Relaxed structures from a DFT study of interstitial Os in Si (Fd-3m)

They can include metastable forms, forms that only their symmetry keeps from distorting, and reference structures, such as a clean host or a free molecule. Many lattices were held, and may come from another functional. Learned potentials proposed many of the starting structures, and made any amorphous part.

A supercell with the defect (1 Os and 216 Si atoms, charge +2), relaxed in r2SCAN:
217
Lattice="16.3327 0 0 0 0 16.3327 0 -16.3327 0" pbc="T T T"
Si 6.126 -15.652 0.68
Si 11.568 -15.65 0.679
Si 0.679 -15.649 0.677
Si 3.404 -12.932 0.678
Si 8.846 -12.931 0.681
Si 14.29 -12.932 0.679
Si 0.683 -10.206 0.682
Si 6.127 -10.209 0.678
Si 11.567 -10.21 0.678
Si 3.401 -7.489 0.681
Si 8.845 -7.486 0.679
Si 14.293 -7.484 0.681
Si 0.679 -4.765 0.679
Si 6.128 -4.766 0.678
Si 11.571 -4.761 0.682
Si 3.405 -2.039 0.676
Si 8.845 -2.041 0.678
Si 14.288 -2.043 0.681
Si 4.766 -14.289 2.039
Si 10.207 -14.291 2.04
Si 15.652 -14.29 2.044
Si 2.043 -11.573 2.037
Si 7.486 -11.57 2.04
Si 12.924 -11.575 2.035
Si 10.201 -8.853 2.034
Si 4.769 -8.846 2.036
Si 15.651 -8.842 2.043
Si 2.038 -6.123 2.041
Si 7.487 -6.125 2.044
Si 12.935 -6.126 2.043
Si 4.772 -3.395 2.033
Si 10.204 -3.402 2.037
Si 15.654 -3.406 2.041
Si 2.049 -0.672 2.033
Si 7.488 -0.678 2.039
Si 12.931 -0.676 2.037
Si 8.846 -15.65 3.402
Si 14.288 -15.653 3.404
Si 3.405 -15.647 3.4
Si 0.684 -12.929 3.404
Si 6.127 -12.932 3.401
Si 11.567 -12.934 3.401
Si 3.418 -10.222 3.388
Si 8.843 -10.21 3.401
Si 14.299 -10.222 3.389
Si 0.698 -7.5 3.412
Si 6.124 -7.489 3.404
Si 11.553 -7.477 3.388
Si 3.42 -4.774 3.385
Si 8.848 -4.76 3.404
Si 14.278 -4.747 3.413
Si 0.67 -2.023 3.385
Si 6.129 -2.039 3.4
Si 11.556 -2.028 3.388
Si 2.061 -8.865 4.744
Si 12.882 -8.893 4.722
Si 2.085 -3.358 4.72
Si 12.913 -3.384 4.745
Si 2.042 -14.292 4.764
Si 7.486 -14.291 4.761
Si 12.93 -14.29 4.764
Si 4.768 -11.573 4.763
Si 10.199 -11.578 4.758
Si 15.65 -11.568 4.768
Si 7.487 -8.847 4.764
Si 4.764 -6.123 4.767
Si 10.209 -6.127 4.768
Si 15.649 -6.13 4.759
Si 7.485 -3.402 4.764
Si 4.772 -0.672 4.756
Si 10.204 -0.676 4.763
Si 15.654 -0.681 4.768
Si 0.679 -15.651 6.126
Si 11.571 -15.654 6.122
Si 6.128 -15.649 6.127
Si 3.401 -12.929 6.121
Si 8.844 -12.933 6.127
Si 14.292 -12.931 6.127
Si 0.697 -10.198 6.108
Si 6.123 -10.206 6.122
Si 11.551 -10.226 6.136
Si 3.393 -7.5 6.107
Si 8.846 -7.485 6.127
Si 14.234 -7.543 6.068
Si 6.126 -4.765 6.126
Si 0.737 -4.706 6.068
Si 11.58 -4.749 6.109
Si 14.277 -2.052 6.108
Si 3.421 -2.024 6.135
Si 8.849 -2.044 6.121
Si 4.761 -14.29 7.486
Si 10.211 -14.292 7.487
Si 15.652 -14.291 7.486
Si 2.037 -11.568 7.488
Si 7.485 -11.567 7.487
Si 12.934 -11.569 7.485
Si 15.653 -8.851 7.485
Si 4.762 -8.842 7.487
Si 10.208 -8.844 7.485
Si 2.046 -6.13 7.489
Si 7.486 -6.125 7.486
Si 12.927 -6.124 7.489
Os 15.661 -6.119 7.477
Si 4.764 -3.407 7.484
Si 10.21 -3.407 7.488
Si 15.647 -3.399 7.491
Si 2.038 -0.681 7.484
Si 7.487 -0.683 7.486
Si 12.935 -0.682 7.487
Si 3.401 -15.653 8.85
Si 14.293 -15.652 8.845
Si 8.844 -15.65 8.847
Si 0.678 -12.931 8.846
Si 6.126 -12.932 8.847
Si 3.416 -10.222 8.839
Si 6.125 -7.484 8.845
Si 8.846 -4.766 8.845
Si 6.124 -2.043 8.85
Si 11.553 -2.026 8.839
Si 11.571 -12.93 8.85
Si 8.847 -10.207 8.851
Si 14.277 -10.198 8.861
Si 0.737 -7.543 8.904
Si 11.578 -7.502 8.862
Si 3.392 -4.747 8.86
Si 14.232 -4.706 8.905
Si 0.697 -2.052 8.861
Si 2.041 -14.29 10.208
Si 7.485 -14.29 10.209
Si 12.93 -14.293 10.208
Si 4.77 -11.575 10.214
Si 10.203 -11.574 10.209
Si 15.653 -11.569 10.204
Si 12.911 -8.867 10.227
Si 7.484 -8.847 10.208
Si 4.762 -6.126 10.203
Si 10.208 -6.124 10.204
Si 15.649 -6.123 10.21
Si 2.061 -3.384 10.225
Si 7.487 -3.403 10.208
Si 4.769 -0.676 10.207
Si 10.2 -0.673 10.214
Si 15.651 -0.682 10.203
Si 2.084 -8.893 10.256
Si 12.882 -3.357 10.255
Si 0.683 -15.654 11.567
Si 6.127 -15.65 11.57
Si 11.567 -15.649 11.571
Si 3.404 -12.934 11.571
Si 8.844 -12.933 11.571
Si 14.288 -12.93 11.568
Si 0.67 -10.226 11.587
Si 6.127 -10.21 11.571
Si 11.553 -10.224 11.585
Si 3.418 -7.477 11.585
Si 8.847 -7.49 11.568
Si 14.277 -7.502 11.56
Si 6.123 -4.761 11.567
Si 11.552 -4.774 11.586
Si 0.697 -4.749 11.558
Si 3.417 -2.027 11.583
Si 8.843 -2.041 11.571
Si 14.299 -2.026 11.585
Si 4.766 -14.292 12.931
Si 10.206 -14.291 12.932
Si 15.651 -14.292 12.927
Si 2.048 -11.578 12.939
Si 7.486 -11.571 12.932
Si 12.929 -11.574 12.935
Si 4.771 -8.853 12.937
Si 10.203 -8.848 12.935
Si 15.653 -8.844 12.931
Si 2.037 -6.127 12.929
Si 7.485 -6.126 12.927
Si 12.934 -6.124 12.929
Si 4.768 -3.402 12.934
Si 10.2 -3.397 12.938
Si 15.65 -3.408 12.928
Si 2.043 -0.676 12.934
Si 7.486 -0.679 12.931
Si 12.924 -0.673 12.937
Si 3.404 -15.65 14.292
Si 8.846 -15.652 14.292
Si 14.29 -15.65 14.294
Si 0.678 -12.933 14.294
Si 6.125 -12.931 14.292
Si 11.567 -12.933 14.294
Si 3.404 -10.21 14.295
Si 8.844 -10.21 14.294
Si 14.287 -10.207 14.291
Si 0.678 -7.485 14.292
Si 6.127 -7.486 14.293
Si 11.571 -7.489 14.291
Si 3.401 -4.76 14.29
Si 8.844 -4.766 14.294
Si 14.292 -4.766 14.292
Si 0.684 -2.044 14.289
Si 6.127 -2.041 14.293
Si 11.567 -2.041 14.294
Si 2.044 -14.291 15.652
Si 7.486 -14.291 15.652
Si 12.929 -14.291 15.653
Si 4.766 -11.57 15.652
Si 10.206 -11.571 15.652
Si 15.651 -11.567 15.653
Si 2.042 -8.847 15.651
Si 7.486 -8.847 15.652
Si 12.93 -8.847 15.654
Si 4.761 -6.125 15.651
Si 10.211 -6.126 15.653
Si 15.652 -6.125 15.652
Si 2.042 -3.402 15.653
Si 7.486 -3.401 15.652
Si 12.93 -3.403 15.65
Si 4.766 -0.678 15.65
Si 10.207 -0.679 15.652
Si 15.652 -0.683 15.651
